Crystal record: FrAgF5 (C2/m)

The starting structure is a guess, made by putting other elements into another crystal's structure, with its cell estimated from like compounds, by learned potentials and a fit to DFT's volumes.

How was it computed?
The geometry is from r2SCAN (our DFT code, 500 eV cutoff) under symmetry constraints. Values from PBEsol (our DFT code) and the machine-learned potential PET-MAD-S 1.6 follow a separate relaxation.

Computing times, on virtual CPUs of a shared AMD EPYC server
Method | k-points | One run
r2SCAN (our DFT code) | 10×10×7 | 2.1 min on 1 CPU
r2SCAN (VASP) | 10×10×7 | not given
PBEsol (our DFT code) | 10×10×7 | 69 s on 1 CPU
r2SCAN+rVV10+SOC (our DFT code) | 10×10×7 | 83 s on 4 CPUs
OFR2 (VASP) | 10×10×7 | not given
HSE06 (our DFT code) | 10×10×7 | 52 s on 12 CPUs
HISS (our DFT code) | 10×10×7 | 55 s on 12 CPUs
PET-MAD-S 1.6 | n/a | under 1 s on 1 CPU
One run is the wall time to compute the 7-atom cell from scratch, at fixed geometry with those k-points, plus any analysis of its bands, orbitals and charges, which differs between methods.

The relaxed crystal lies within 0.1 Å of the higher symmetry Immm. In a test of crystals so near a higher symmetry, about one in twenty had stopped over 1 meV per atom short of its minimum. The density of states is a broadened average over interpolated bands, and can be 20% or more from the value at the Fermi level itself.

Where are the atoms?
The crystal is monoclinic, C2/m (No. 12), with a = 11.230 Å, b = 4.213 Å, c = 7.017 Å, β = 128.4°. Its sites are F 2c (0, 0, 1/2), 4i (0.3499, 0, 0.547), 4i (0.3479, 0, 0.154); Ag 2d (0, 1/2, 1/2); Fr 2a (0, 0, 0).

What is known of its stability?
At 0 K, PBEsol finds no imaginary vibration at the zone centre, though PET-MAD-S 1.6 finds it unstable, with imaginary vibration at the zone centre (down to 26i cm⁻¹).

What does the calculation predict?
Property | r2SCAN | PBEsol | PET-MAD-S 1.6
Formation energy (eV/atom) | −1.679 | −1.528 | −1.749
Volume per atom (Å³) | 18.58 | 18.59 | 18.37
Bulk modulus (GPa) | n/a | 21 | n/a
Density of states at E_F (states/eV per atom) | 0.07 | 0.08 | n/a
Shear modulus (GPa) | n/a | 8 | n/a
Debye temperature from elasticity (K) | n/a | 153 | n/a
Highest phonon at Γ (cm⁻¹) | n/a | 595 | 610

It has no band gap in r2SCAN, and the states at the Fermi level are mainly F p and Ag d. It has none in HSE06 or HISS either.